Relaxed structures from a DFT study of the Σ19 (331) twin boundary in B20 CoSi

They can include metastable forms and reference structures, such as a clean host or a free molecule. Learned potentials proposed many of the starting structures, and made any amorphous part.

One form of the boundary (96 Co and 96 Si atoms), relaxed in r2SCAN:
192
Lattice="6.1976 0 0 3.0988 13.5074 0 0 0 24.7323" pbc="T T T"
Si 3.997 3.634 0.324
Co 3.34 5.847 0.398
Co 3.098 12.593 0.4
Si 5.55 1.394 0.457
Co 5.538 9.074 0.547
Si 1.463 4.561 0.702
Si 4.972 11.309 0.707
Co 7.081 6.892 0.815
Co 3.35 1.568 1.41
Co 3.085 8.332 1.383
Si 7.108 12.855 1.371
Si 2.455 10.647 1.459
Co 5.531 4.836 1.584
Si 1.486 0.271 1.72
Si 4.957 7.053 1.732
Co 0.884 2.608 1.803
Si 7.093 8.606 2.343
Co 3.096 4.064 2.391
Si 2.44 6.415 2.443
Co 6.47 10.815 2.407
Co 5.558 0.527 2.584
Si 4.935 2.769 2.705
Si 4.567 9.528 2.683
Co 4.024 11.836 2.847
Si 7.024 4.343 3.311
Si 2.457 2.099 3.443
Co 6.394 6.557 3.491
Co 6.231 13.331 3.474
Co 2.491 9.801 3.558
Si 4.548 5.287 3.817
Si 8.082 11.996 3.814
Co 3.972 7.622 3.869
Si 0.924 0.044 4.316
Co 6.425 2.267 4.286
Co 6.069 9.001 4.328
Co 2.399 5.505 4.45
Si 5.63 11.29 4.463
Co 3.923 3.366 4.846
Si 1.858 7.931 4.763
Si 4.566 1.117 4.931
Si 1.759 3.476 5.475
Si 3.972 9.354 5.538
Co 3.373 11.573 5.527
Co 2.333 1.301 5.59
Si 5.447 7.148 5.594
Co 6.098 4.81 5.669
Co 7.17 12.569 5.846
Si 1.658 6.087 6.351
Co 6.233 2.316 6.726
Si 0.697 -0.001 6.758
Co 6.017 9.158 6.846
Si 7.863 10.506 6.821
Si 5.38 11.43 6.783
Co 3.838 5.93 6.863
Si 4.385 3.692 6.999
Co 2.226 8.118 7.074
Si 2.16 2.103 7.728
Si 6.852 4.234 7.848
Co 6.226 6.599 7.762
Co 3.768 10.141 7.81
Co 5.899 13.411 7.83
Si 4.754 1.017 7.921
Si 4.355 7.93 7.994
Co 8.409 12.296 8.144
Co 2.856 4.099 8.693
Si 2.252 6.369 8.688
Si 6.882 8.565 8.812
Co 6.201 10.878 8.808
Co 0.633 0.881 8.948
Si 4.724 5.404 9.025
Co 5.278 3.032 9.107
Si 4.319 12.153 9.069
Si 8.407 10.589 9.641
Co 2.872 8.387 9.721
Co 3.091 1.626 9.768
Si 6.859 12.826 9.823
Co 6.857 5.15 9.927
Si 4.733 9.661 10.049
Si 1.214 2.9 10.075
Co 5.31 7.337 10.165
Si 5.283 1.351 10.681
Co 3.117 5.884 10.742
Si 3.759 3.574 10.789
Co 9.035 12.637 10.752
Co 6.864 9.403 10.936
Si 1.617 0.417 11.078
Si 7.439 7.176 11.058
Co 5.296 11.599 11.193
Si 5.308 5.621 11.68
Co 3.106 10.146 11.748
Co 5.939 3.397 11.752
Si 3.759 7.841 11.81
Co 3.742 0.171 11.947
Si 1.63 4.679 12.058
Si 7.431 11.44 12.061
Co 2.201 2.359 12.186
Si 5.3 9.874 12.69
Co 6.199 0.915 12.767
Co 5.956 7.66 12.764
Si 3.746 12.113 12.823
Co 3.758 4.433 12.914
Si 4.324 2.198 13.073
Si 7.833 8.946 13.068
Co 2.216 6.616 13.181
Si 2.188 0.653 13.737
Co 6.211 5.176 13.749
Si 6.841 2.861 13.825
Co 5.947 11.94 13.776
Co 3.765 8.671 13.951
Si 4.339 6.454 14.098
Si 7.811 13.236 14.086
Co 8.412 10.9 14.169
Si 2.203 4.902 14.709
Co 2.827 2.693 14.773
Si 6.857 7.092 14.81
Co 6.2 9.444 14.758
Si 4.729 3.98 15.049
Co 3.738 12.981 14.95
Si 4.361 10.738 15.071
Co 5.273 1.672 15.213
Si 2.272 9.164 15.677
Co 3.065 0.177 15.84
Si 6.839 11.409 15.809
Co 6.805 3.706 15.925
Co 2.903 6.951 15.858
Si 1.214 1.512 16.18
Co 5.325 5.885 16.236
Si 4.749 8.221 16.183
Co 3.228 4.507 16.694
Co 2.871 11.241 16.652
Si 8.373 13.463 16.682
Si 3.667 2.218 16.829
Co 6.897 8.002 16.816
Si 7.439 5.576 17.129
Co 5.374 10.141 17.212
Si 4.73 12.391 17.297
Si 7.537 10.031 17.841
Co 5.924 1.935 17.893
Si 5.325 4.153 17.904
Si 3.85 6.359 17.96
Co 3.199 8.698 18.035
Co 6.964 12.207 17.956
Co 2.126 0.938 18.212
Si 7.639 7.42 18.717
Si 5.501 0.001 19.125
Si 3.917 2.078 19.149
Co 3.064 11.191 19.092
Si 1.434 3.001 19.187
Co 3.28 4.35 19.212
Co 5.458 7.578 19.229
Co 7.07 5.389 19.44
Si 4.912 9.815 19.366
Co 3.07 6.909 20.128
Si 7.137 11.404 20.094
Co 3.397 0.097 20.196
Co 5.529 3.366 20.176
Si 2.445 9.273 20.214
Si 4.542 12.49 20.288
Si 4.941 5.577 20.36
Co 0.888 1.212 20.51
Si 7.044 7.138 21.054
Co 6.441 9.408 21.059
Co 3.095 2.63 21.174
Si 2.415 4.943 21.178
Co 8.663 12.627 21.314
Si 4.977 1.354 21.435
Si 4.572 8.103 21.391
Co 4.018 10.475 21.473
Si 0.889 2.918 22.007
Co 6.425 5.12 22.087
Co 6.206 11.881 22.134
Si 2.438 0.682 22.189
Co 2.439 8.357 22.293
Si 4.563 3.847 22.415
Si 8.083 10.608 22.441
Co 3.986 6.17 22.531
Si 4.013 12.156 23.047
Co 0.261 0.87 23.119
Co 6.18 7.624 23.108
Si 5.538 9.934 23.155
Co 2.432 4.105 23.302
Si 1.857 6.331 23.424
Si 7.679 13.091 23.444
Co 4 1.908 23.559
Si 3.989 7.886 24.046
Co 6.19 3.361 24.114
Co 3.357 10.11 24.118
Si 5.537 5.667 24.176
Co 5.554 13.336 24.314
Si 1.865 2.067 24.427
Si 7.666 8.828 24.424
Co 7.096 11.148 24.552

One form of the boundary (96 Co and 96 Si atoms), relaxed in r2SCAN:
192
Lattice="6.1976 0 0 3.0988 13.5074 0 0 0 24.5464" pbc="T T T"
Si 4.096 12.623 0.04
Si 6.825 5.878 0.09
Co 6.243 8.196 0.205
Si 3.132 0.693 0.648
Co 2.5 2.909 0.74
Co 2.229 9.643 0.798
Si 7.778 11.95 0.81
Si 0.614 1.622 1.044
Co 4.699 6.134 0.967
Si 4.108 8.351 1.124
Co 6.238 3.939 1.178
Si 6.222 9.899 1.718
Co 5.578 12.131 1.749
Co 2.25 5.393 1.781
Co 4.691 1.88 1.909
Si 7.803 7.682 1.857
Si 4.117 4.097 2.087
Si 3.716 10.842 2.089
Co 3.111 13.189 2.159
Co 2.22 1.129 2.705
Si 1.597 3.448 2.791
Si 6.232 5.622 2.757
Co 5.577 7.846 2.836
Co 7.79 11.08 2.961
Si 7.217 13.381 2.981
Si 3.725 6.546 3.198
Co 3.158 8.919 3.288
Si 6.169 1.399 3.734
Co 5.593 3.608 3.809
Co 5.326 10.329 3.833
Si 4.606 12.727 3.767
Co 1.586 6.805 3.942
Si 3.722 2.348 4.086
Si 7.206 8.982 4.068
Co 3.176 4.612 4.177
Co 1.583 2.549 4.822
Si 3.137 10.694 4.808
Si 6.747 11.771 4.812
Co 5.349 5.974 4.93
Co 8.678 12.917 4.904
Co 3.096 0.407 5.005
Si 4.584 8.147 4.962
Si 1.145 4.787 5.086
Co 4.67 11.953 5.833
Co 5.243 1.828 5.909
Si 4.525 4.072 5.925
Si 1.093 0.721 6.04
Co 6.74 7.802 6.028
Si 5.936 9.963 6.092
Co 3.004 6.589 6.314
Si 2.431 8.9 6.325
Si 1.436 3.099 7.012
Co 6.846 12.029 7.029
Si 3.411 0.93 7.063
Co 6.942 5.347 7.151
Co 4.523 8.727 7.235
Si 5.11 6.567 7.259
Co 2.98 10.849 7.334
Si 8.697 13.232 7.313
Co 3.756 2.931 7.944
Si 2.961 5.043 7.947
Co 7 9.517 8.05
Si 7.686 7.238 8.091
Co 4.648 13.159 8.108
Si 5.12 10.905 8.222
Co 6.191 1.735 8.384
Si 5.63 4.04 8.39
Co 3.672 7.022 9.002
Si 3.036 9.27 8.961
Co 4.022 0.305 9.076
Si 7.708 11.455 9.071
Co 1.532 3.815 9.229
Si 2.116 1.6 9.279
Si 5.546 8.324 9.361
Co 6.141 6.021 9.503
Si 0.011 0.043 9.924
Co 3.957 4.563 10.022
Co 3.706 11.324 9.979
Si 4.636 2.275 10.078
Co 7.696 8.089 10.211
Si 5.586 12.612 10.297
Si 2.08 5.856 10.355
Co 6.142 10.28 10.426
Co 0.622 2.085 11.019
Si 6.162 4.306 10.991
Co 3.948 8.822 11.039
Si 4.586 6.518 11.104
Co 7.727 12.348 11.183
Si 8.277 10.112 11.325
Co 3.07 1.045 11.437
Si 2.495 3.366 11.351
Si 6.141 8.562 11.972
Co 3.972 13.097 12.009
Co 6.794 6.348 12.065
Si 4.6 10.784 12.06
Co 4.621 3.126 12.221
Si 5.201 0.884 12.313
Si 2.471 7.63 12.363
Co 3.053 5.311 12.478
Si 6.165 12.815 12.921
Co 6.797 10.599 13.013
Si 1.519 1.557 13.083
Co 7.067 3.865 13.071
Co 4.598 7.373 13.24
Si 8.682 11.885 13.317
Si 5.188 5.157 13.397
Co 3.059 9.568 13.451
Co 3.718 1.376 14.023
Si 3.074 3.608 13.991
Si 1.493 5.825 14.13
Co 7.047 8.115 14.054
Co 4.605 11.627 14.182
Co 6.186 0.318 14.432
Si 5.581 2.665 14.362
Si 5.18 9.41 14.36
Si 3.064 7.885 15.03
Co 7.077 12.379 14.979
Co 3.719 5.661 15.109
Si 7.699 10.059 15.064
Co 1.506 2.427 15.234
Si 2.079 0.127 15.254
Si 5.571 6.962 15.471
Co 6.138 4.588 15.561
Si 4.69 0.78 16.041
Si 3.127 12.109 16.007
Co 3.971 3.179 16.106
Co 3.703 9.9 16.082
Co 7.711 6.702 16.215
Si 2.091 4.525 16.341
Si 5.575 11.159 16.359
Co 6.121 8.896 16.45
Si 2.549 1.736 17.085
Si 6.159 2.813 17.081
Co 7.713 10.959 17.095
Co 0.619 0.59 17.177
Si 4.712 5.36 17.235
Co 3.947 7.534 17.203
Co 6.2 13.1 17.278
Si 8.152 8.721 17.359
Co 4.626 1.554 18.106
Si 4.772 9.436 18.199
Co 4.054 11.679 18.183
Co 2.556 5.705 18.302
Si 8.204 12.786 18.313
Si 3.361 3.545 18.365
Si 6.866 4.607 18.598
Co 6.292 6.918 18.587
Co 2.451 1.479 19.302
Si 7.861 10.408 19.285
Si 5.885 12.577 19.336
Co 2.354 8.16 19.425
Co 4.773 4.78 19.508
Si 4.186 6.941 19.533
Si 0.599 0.276 19.587
Co 6.317 2.659 19.607
Si 6.335 8.464 20.22
Co 5.54 10.577 20.217
Co 2.296 3.991 20.323
Co 4.648 0.348 20.381
Si 1.611 6.27 20.364
Si 4.176 2.602 20.495
Si 3.666 9.467 20.664
Co 3.105 11.773 20.657
Si 6.261 4.238 21.234
Si 1.589 2.052 21.344
Co 5.624 6.485 21.275
Co 5.275 13.203 21.349
Co 7.764 9.692 21.502
Si 3.75 5.184 21.634
Si 7.181 11.908 21.552
Co 3.155 7.486 21.776
Si 9.285 13.465 22.197
Co 5.591 2.184 22.252
Co 5.34 8.945 22.296
Si 4.661 11.232 22.352
Co 1.601 5.419 22.484
Si 3.711 0.895 22.57
Si 7.216 7.651 22.628
Co 3.154 3.228 22.699
Co 5.348 4.686 23.312
Si 3.135 9.202 23.264
Co 8.674 11.423 23.292
Si 4.71 6.99 23.377
Co 1.57 1.159 23.456
Si 1.019 3.395 23.598
Si 6.802 10.141 23.624
Co 6.227 12.462 23.71
Si 3.156 4.945 24.245
Co 5.325 0.41 24.282
Si 4.696 2.724 24.333
Co 2.502 7.159 24.339
Co 4.676 10.381 24.495

One form of the boundary (96 Co and 96 Si atoms), relaxed in r2SCAN:
192
Lattice="6.1976 0 0 3.0988 13.5074 0 0 0 24.7345" pbc="T T T"
Si 6.837 9.152 0.426
Co 2.837 4.628 0.494
Si 2.188 6.935 0.543
Co 6.194 11.368 0.486
Co 5.298 1.101 0.648
Si 4.716 3.333 0.794
Si 4.316 10.086 0.802
Co 3.74 12.414 0.91
Si 6.843 4.894 1.409
Co 2.843 0.368 1.482
Si 2.196 2.668 1.542
Co 6.19 7.104 1.5
Co 8.386 10.339 1.674
Si 4.324 5.822 1.799
Si 7.806 12.567 1.796
Co 3.737 8.143 1.933
Si 0.64 0.624 2.429
Co 6.2 2.845 2.501
Co 5.925 9.605 2.496
Si 5.293 11.905 2.545
Co 2.207 6.087 2.669
Si 4.337 1.563 2.805
Si 7.813 8.323 2.836
Co 3.758 3.881 2.913
Co 5.938 5.313 3.483
Si 3.695 9.836 3.466
Co 3.072 12.077 3.502
Si 5.265 7.653 3.571
Co 2.215 1.82 3.666
Si 1.65 4.047 3.773
Co 6.832 13.154 3.845
Si 7.373 10.817 3.921
Co 5.931 1.09 4.536
Si 3.804 5.579 4.49
Si 5.277 3.36 4.609
Si 7.379 6.558 4.723
Co 3.083 7.754 4.655
Co 5.221 11.038 4.652
Si 4.679 13.307 4.741
Co 6.786 8.826 4.853
Co 2.811 10.379 5.538
Si 3.803 1.341 5.562
Co 3.138 3.623 5.553
Si 8.413 12.626 5.631
Si 1.234 2.32 5.742
Co 5.366 6.755 5.681
Co 6.863 4.601 5.765
Si 4.657 8.998 5.827
Co 6.229 12.789 6.214
Si 2.471 5.595 6.763
Co 5.366 2.623 6.885
Si 7.112 8.011 6.883
Co 6.4 10.305 6.913
Si 4.363 11.592 6.889
Co 0.807 0.38 6.963
Si 4.885 4.878 7.027
Co 3.149 7.748 7.601
Si 2.417 10.09 7.738
Co 3.263 1.218 7.816
Si 7.174 12.203 8.011
Co 7.068 4.516 8.126
Si 1.358 2.325 8.217
Co 5.567 6.751 8.273
Si 5.018 9.041 8.252
Si 5.48 0.858 8.656
Si 4.03 3.088 8.798
Co 3.377 5.333 8.819
Co 3.123 12.099 8.831
Co 7.144 8.838 9.021
Si 4.985 13.373 9.044
Si 7.684 6.581 9.102
Co 5.561 11.016 9.288
Si 5.577 5.06 9.785
Si 3.985 7.294 9.85
Co 3.366 9.585 9.795
Co 6.164 2.819 9.888
Co 7.098 13.142 10.037
Si 1.874 4.122 10.158
Si 7.696 10.888 10.168
Co 2.443 1.793 10.274
Co 0.238 0.364 10.821
Co 6.21 7.121 10.84
Si 5.558 9.331 10.798
Si 3.999 11.563 10.889
Co 4.007 3.886 11.004
Si 4.573 1.651 11.137
Si 8.088 8.387 11.147
Co 2.463 6.07 11.258
Si 2.435 0.088 11.775
Si 0.903 2.308 11.917
Co 6.454 4.628 11.872
Co 6.195 11.378 11.855
Co 4.012 8.144 12.003
Si 4.587 5.914 12.149
Si 8.074 12.669 12.153
Co 2.457 10.331 12.266
Si 2.459 4.355 12.794
Co 3.103 2.139 12.853
Si 7.108 6.572 12.91
Co 6.459 8.88 12.861
Co 3.998 12.407 13.015
Si 4.98 3.422 13.169
Si 4.58 10.175 13.162
Co 5.557 1.093 13.278
Si 2.453 8.613 13.776
Co 6.454 13.14 13.849
Co 3.106 6.403 13.868
Si 7.101 10.839 13.909
Co 0.911 3.168 14.041
Si 1.491 0.94 14.163
Si 4.972 7.685 14.166
Co 5.559 5.365 14.3
Si 8.656 12.884 14.796
Si 4.003 1.602 14.912
Co 3.372 3.902 14.863
Co 3.097 10.662 14.869
Co 7.089 7.42 15.037
Si 1.483 5.184 15.203
Si 4.96 11.944 15.172
Co 5.539 9.626 15.28
Si 5.601 3.671 15.834
Co 6.224 1.431 15.869
Si 4.031 5.855 15.938
Co 3.358 8.194 15.851
Co 7.081 11.688 16.033
Si 7.646 9.461 16.141
Co 2.465 0.353 16.213
Si 1.923 2.69 16.289
Si 5.492 7.929 16.857
Co 3.366 12.417 16.904
Co 4.075 2.469 17.019
Co 6.213 5.754 17.023
Si 4.02 10.148 16.976
Si 4.618 0.201 17.108
Si 1.918 6.949 17.09
Co 2.511 4.681 17.221
Co 6.485 3.128 17.906
Co 6.158 9.885 17.921
Si 5.493 12.167 17.93
Si 0.884 0.882 17.998
Co 3.93 6.752 18.048
Co 2.434 8.906 18.132
Si 8.062 11.187 18.109
Si 4.64 4.51 18.194
Co 3.068 0.719 18.581
Si 6.826 7.913 19.13
Si 4.933 1.915 19.256
Co 2.897 3.202 19.28
Si 2.185 5.496 19.25
Co 3.931 10.885 19.252
Co 8.49 13.128 19.33
Si 4.412 8.629 19.394
Co 6.147 5.759 19.968
Si 6.88 3.418 20.105
Co 6.033 12.289 20.183
Si 2.122 1.304 20.378
Co 2.229 8.992 20.493
Si 4.279 4.466 20.62
Co 3.73 6.756 20.64
Si 7.938 11.182 20.584
Si 3.816 12.649 21.024
Co 6.173 1.409 21.198
Co 5.919 8.175 21.187
Si 5.267 10.42 21.165
Si 4.312 0.134 21.411
Co 2.153 4.67 21.389
Si 1.612 6.927 21.469
Co 3.735 2.492 21.655
Co 5.93 3.923 22.163
Si 5.312 6.214 22.217
Si 3.72 8.448 22.152
Co 3.132 10.688 22.255
Co 2.198 0.365 22.404
Si 1.6 2.62 22.536
Si 7.422 9.385 22.525
Co 6.854 11.714 22.642
Si 3.738 4.176 23.165
Co 3.087 6.387 23.207
Co 9.059 13.143 23.188
Si 5.298 1.944 23.256
Co 5.29 9.621 23.371
Si 1.208 5.12 23.514
Si 4.723 11.856 23.505
Co 6.834 7.437 23.625
Si 6.861 13.419 24.142
Co 3.101 2.129 24.222
Co 2.842 8.879 24.239
Si 8.393 11.2 24.284
Co 5.285 5.363 24.37
Si 1.222 0.838 24.521
Si 4.71 7.593 24.516
Co 6.839 3.176 24.633

The cleaved cell (96 Co and 96 Si atoms, net moment 21 μB), relaxed in r2SCAN:
192
Lattice="6.1976 0 0 3.0988 13.5074 0 0 0 37.7323" pbc="T T F"
Si 1.61 6.221 6.665
Si 5.375 11.342 7.247
Si 0.613 0.016 7.287
Co 6.034 9.179 7.326
Co 6.237 2.316 7.386
Si 4.381 3.63 7.48
Co 3.702 5.811 7.471
Si 7.874 10.393 7.558
Co 2.168 8.075 7.763
Si 2.189 2.057 8.111
Si 6.921 4.335 8.112
Co 6.219 6.609 8.277
Si 4.351 7.911 8.34
Co 5.889 13.339 8.334
Si 4.671 1.073 8.401
Co 3.794 10.12 8.432
Co 8.379 12.291 8.697
Co 2.88 4.037 9.242
Si 2.242 6.319 9.169
Si 6.849 8.563 9.34
Co 6.197 10.889 9.361
Co 0.628 0.854 9.485
Si 4.739 5.363 9.493
Si 4.292 12.121 9.553
Co 5.263 2.991 9.717
Si 8.419 10.562 10.192
Co 3.065 1.616 10.262
Co 2.901 8.355 10.282
Co 6.869 5.096 10.36
Si 6.854 12.82 10.351
Si 1.218 2.885 10.552
Si 4.726 9.642 10.572
Co 5.308 7.261 10.68
Si 5.273 1.317 11.227
Co 3.08 5.866 11.242
Si 3.734 3.556 11.333
Co 9.05 12.633 11.286
Co 6.852 9.387 11.464
Si 1.623 0.394 11.617
Si 7.435 7.164 11.569
Co 5.302 11.574 11.742
Si 5.292 5.59 12.2
Co 5.949 3.396 12.263
Si 3.757 7.808 12.336
Co 3.098 10.128 12.292
Co 3.74 0.155 12.479
Si 1.63 4.653 12.583
Si 7.427 11.42 12.591
Co 2.195 2.337 12.721
Si 5.291 9.841 13.22
Co 6.187 0.893 13.31
Co 5.948 7.625 13.28
Co 3.753 4.412 13.442
Si 3.743 12.085 13.355
Si 4.318 2.182 13.6
Si 7.825 8.917 13.594
Co 2.208 6.589 13.704
Si 2.183 0.632 14.265
Co 6.202 5.14 14.285
Co 5.942 11.925 14.321
Si 6.835 2.839 14.351
Co 3.755 8.643 14.478
Si 4.33 6.429 14.623
Si 7.813 13.204 14.62
Co 8.401 10.878 14.707
Si 2.196 4.891 15.235
Co 2.815 2.676 15.317
Si 6.85 7.066 15.331
Co 6.198 9.417 15.283
Co 3.746 12.937 15.483
Si 4.712 3.954 15.577
Si 4.356 10.695 15.61
Co 5.275 1.644 15.756
Si 2.257 9.138 16.207
Co 3.059 0.143 16.364
Co 2.912 6.931 16.405
Si 6.829 11.375 16.351
Co 6.813 3.682 16.47
Si 1.215 1.476 16.714
Si 4.743 8.204 16.706
Co 5.306 5.832 16.761
Co 3.18 4.477 17.221
Co 2.872 11.204 17.192
Si 8.381 13.434 17.234
Co 6.884 7.963 17.342
Si 3.675 2.183 17.359
Si 7.411 5.582 17.709
Co 5.373 10.108 17.759
Si 4.717 12.35 17.863
Co 5.953 1.925 18.446
Si 5.258 4.124 18.419
Si 7.527 10.005 18.387
Si 3.875 6.359 18.496
Co 6.956 12.181 18.491
Co 3.206 8.721 18.571
Co 2.173 0.896 18.723
Si 7.634 7.443 19.262
Co 3.047 11.202 19.645
Si 5.449 0.008 19.679
Si 3.905 2.102 19.677
Si 1.447 3.04 19.68
Co 3.281 4.397 19.771
Co 5.465 7.621 19.79
Si 4.919 9.86 19.926
Co 7.107 5.43 20.056
Co 5.524 3.417 20.7
Co 3.08 6.938 20.658
Si 7.129 11.43 20.65
Co 3.37 0.115 20.759
Si 2.435 9.291 20.771
Si 4.521 12.51 20.827
Si 4.95 5.626 20.914
Co 0.873 1.271 21.045
Si 7.049 7.188 21.615
Co 6.434 9.449 21.624
Co 3.117 2.659 21.709
Si 2.436 4.975 21.748
Si 4.572 8.139 21.948
Co 8.653 12.664 21.868
Si 4.972 1.377 21.995
Co 4.017 10.511 22.035
Si 0.897 2.947 22.566
Co 6.426 5.14 22.632
Si 2.431 0.715 22.744
Co 6.206 11.909 22.695
Co 2.442 8.395 22.856
Si 4.564 3.881 22.976
Si 8.082 10.641 23.005
Co 3.987 6.21 23.085
Si 4.007 12.191 23.612
Co 0.258 0.9 23.676
Co 6.18 7.66 23.663
Si 5.536 9.97 23.723
Co 2.439 4.13 23.859
Si 1.86 6.365 23.976
Si 7.676 13.126 24.01
Co 3.997 1.939 24.117
Si 3.991 7.924 24.608
Co 6.19 3.386 24.66
Si 5.535 5.694 24.718
Co 3.355 10.145 24.69
Co 5.55 13.373 24.871
Si 1.862 2.094 24.986
Si 7.669 8.863 24.988
Co 7.098 11.184 25.118
Si 3.998 3.658 25.619
Co 3.341 5.88 25.686
Co 3.1 12.632 25.708
Si 5.551 1.428 25.76
Co 5.541 9.117 25.845
Si 1.47 4.585 25.984
Si 4.972 11.351 26.013
Co 7.08 6.915 26.075
Co 3.349 1.611 26.701
Co 3.098 8.362 26.709
Si 7.104 12.9 26.65
Co 5.548 4.845 26.838
Si 2.457 10.689 26.76
Si 1.477 0.309 27.047
Si 4.953 7.079 26.97
Co 0.891 2.635 27.093
Si 7.095 8.624 27.613
Co 3.11 4.095 27.692
Si 2.432 6.414 27.732
Co 6.447 10.843 27.73
Co 5.549 0.568 27.912
Si 4.978 2.822 28.02
Si 4.58 9.569 28.013
Co 4.02 11.886 28.187
Si 7.092 4.362 28.591
Co 6.4 6.569 28.612
Si 2.435 2.151 28.728
Co 6.195 13.299 28.718
Co 2.441 9.815 28.846
Si 4.528 5.353 29.122
Si 8.066 12.019 29.095
Co 4.001 7.678 29.188
Co 6.18 9.025 29.659
Co 6.45 2.352 29.755
Co 2.383 5.576 29.775
Si 0.839 0.075 29.856
Si 5.596 11.31 29.886
Si 1.836 7.758 30.026
Si 4.591 1.109 30.097
Co 4.038 3.389 30.113
Co 6.194 4.815 30.614
Si 4.084 9.463 30.621
Co 2.474 1.33 30.748
Si 5.685 7.065 30.8
Co 3.339 11.57 30.754
Si 1.891 3.568 30.913
Co 7.071 12.647 31.068

The cleaved cell (96 Co and 96 Si atoms, net moment 5.7 μB), relaxed in r2SCAN:
192
Lattice="6.1976 0 0 3.0988 13.5074 0 0 0 37.7323" pbc="T T F"
Si 1.615 6.219 6.728
Co 7.664 12.853 6.738
Si 0.581 0.015 7.305
Si 5.438 11.35 7.273
Co 6.181 2.316 7.407
Co 6.057 9.164 7.382
Si 4.377 3.682 7.533
Co 3.699 5.839 7.539
Si 7.909 10.42 7.578
Co 2.173 8.083 7.822
Si 2.132 2.083 8.159
Si 6.906 4.321 8.205
Co 6.223 6.605 8.325
Si 4.356 7.913 8.417
Co 5.861 13.358 8.351
Si 4.646 1.101 8.507
Co 3.823 10.125 8.484
Co 8.381 12.263 8.874
Si 2.228 6.315 9.24
Co 2.86 4.031 9.264
Si 6.853 8.556 9.405
Co 6.203 10.886 9.407
Co 0.611 0.843 9.51
Si 4.732 5.369 9.564
Si 4.311 12.117 9.637
Co 5.253 2.987 9.754
Co 3.043 1.609 10.298
Co 2.89 8.354 10.337
Si 8.421 10.529 10.272
Co 6.849 5.105 10.441
Si 6.822 12.823 10.435
Si 1.202 2.896 10.599
Si 4.733 9.627 10.633
Co 5.317 7.289 10.733
Si 5.266 1.324 11.283
Co 3.1 5.857 11.307
Si 3.727 3.556 11.37
Co 9.047 12.642 11.362
Co 6.855 9.382 11.532
Si 7.435 7.145 11.621
Si 1.614 0.397 11.671
Co 5.301 11.569 11.8
Si 5.296 5.587 12.24
Co 5.939 3.381 12.326
Si 3.762 7.8 12.39
Co 3.102 10.121 12.359
Co 3.736 0.158 12.545
Si 1.62 4.656 12.623
Si 7.426 11.415 12.658
Co 2.188 2.336 12.764
Co 5.952 7.619 13.339
Si 5.293 9.835 13.281
Co 6.181 0.887 13.37
Si 3.744 12.081 13.418
Co 3.748 4.407 13.49
Si 4.313 2.184 13.652
Si 7.827 8.909 13.655
Co 2.208 6.584 13.761
Si 2.18 0.632 14.321
Co 6.201 5.14 14.34
Si 6.833 2.838 14.401
Co 5.941 11.923 14.382
Co 3.757 8.638 14.536
Si 4.33 6.424 14.674
Si 7.812 13.201 14.68
Co 8.401 10.875 14.769
Si 2.195 4.887 15.284
Co 6.2 9.414 15.343
Co 2.812 2.672 15.37
Si 6.85 7.061 15.387
Co 3.745 12.935 15.545
Si 4.709 3.953 15.626
Si 4.356 10.69 15.669
Co 5.273 1.643 15.813
Si 2.258 9.134 16.265
Co 3.057 0.141 16.421
Si 6.828 11.372 16.411
Co 6.812 3.679 16.522
Co 2.913 6.927 16.459
Si 1.213 1.473 16.771
Co 5.305 5.826 16.817
Si 4.743 8.199 16.762
Co 3.176 4.473 17.273
Co 2.872 11.201 17.251
Si 8.379 13.432 17.292
Si 3.672 2.181 17.415
Co 6.884 7.958 17.398
Si 7.409 5.578 17.766
Co 5.372 10.104 17.818
Si 4.717 12.347 17.919
Si 7.526 10.002 18.446
Co 5.95 1.923 18.501
Si 5.251 4.119 18.471
Co 6.954 12.178 18.549
Si 3.873 6.355 18.551
Co 3.205 8.717 18.627
Co 2.17 0.894 18.781
Si 7.632 7.439 19.319
Si 5.445 0.007 19.736
Si 3.901 2.1 19.734
Si 1.443 3.038 19.738
Co 3.043 11.2 19.704
Co 3.276 4.395 19.826
Co 5.461 7.62 19.843
Si 4.917 9.859 19.984
Co 7.105 5.429 20.114
Co 3.079 6.936 20.713
Si 7.125 11.429 20.708
Co 3.368 0.114 20.816
Co 5.521 3.416 20.754
Si 2.433 9.289 20.828
Si 4.519 12.511 20.883
Si 4.947 5.624 20.969
Co 0.868 1.269 21.102
Si 7.046 7.186 21.67
Co 6.432 9.446 21.68
Co 3.114 2.658 21.767
Si 2.433 4.974 21.804
Co 8.651 12.663 21.923
Si 4.568 8.138 22.003
Si 4.968 1.376 22.051
Co 4.015 10.511 22.091
Si 0.894 2.945 22.623
Co 6.422 5.137 22.688
Si 2.429 0.714 22.803
Co 6.203 11.911 22.751
Co 2.438 8.393 22.912
Si 4.559 3.879 23.032
Co 3.984 6.208 23.14
Si 8.079 10.641 23.06
Co 0.257 0.9 23.731
Co 6.177 7.658 23.716
Si 4.006 12.192 23.667
Si 5.534 9.969 23.777
Co 2.433 4.129 23.916
Si 1.857 6.364 24.03
Si 7.673 13.126 24.069
Co 3.992 1.938 24.173
Co 6.185 3.386 24.717
Si 3.988 7.923 24.662
Co 3.351 10.142 24.746
Si 5.531 5.693 24.775
Co 5.549 13.373 24.937
Si 1.857 2.092 25.044
Si 7.665 8.864 25.042
Co 7.097 11.185 25.172
Si 3.99 3.656 25.674
Co 3.336 5.88 25.739
Si 5.543 1.425 25.814
Co 3.099 12.635 25.756
Co 5.537 9.115 25.899
Si 1.461 4.587 26.04
Co 7.077 6.915 26.126
Si 4.97 11.348 26.058
Si 7.1 12.89 26.729
Co 3.333 1.601 26.77
Co 3.096 8.363 26.769
Si 2.455 10.697 26.817
Co 5.535 4.841 26.897
Si 4.952 7.077 27.022
Si 1.472 0.308 27.115
Co 0.877 2.638 27.151
Co 3.094 4.097 27.742
Si 7.1 8.622 27.663
Si 2.424 6.411 27.783
Co 6.454 10.838 27.776
Co 5.539 0.574 27.955
Si 4.96 2.819 28.075
Si 4.58 9.569 28.065
Co 4.017 11.881 28.2
Si 7.072 4.361 28.655
Co 6.396 6.573 28.669
Si 2.407 2.161 28.773
Co 2.442 9.827 28.907
Co 6.223 13.229 28.865
Si 4.52 5.357 29.174
Co 4.003 7.675 29.23
Si 8.101 12.046 29.22
Co 6.2 9.029 29.714
Co 6.4 2.348 29.828
Co 2.37 5.573 29.826
Si 0.849 0.083 29.916
Si 5.578 11.276 29.865
Si 4.521 1.099 30.12
Si 1.842 7.756 30.072
Co 4.026 3.401 30.151
Co 6.182 4.821 30.686
Si 4.1 9.406 30.705
Co 3.461 11.519 30.737
Co 2.434 1.443 30.78
Si 5.679 7.073 30.855
Si 1.883 3.598 31.004
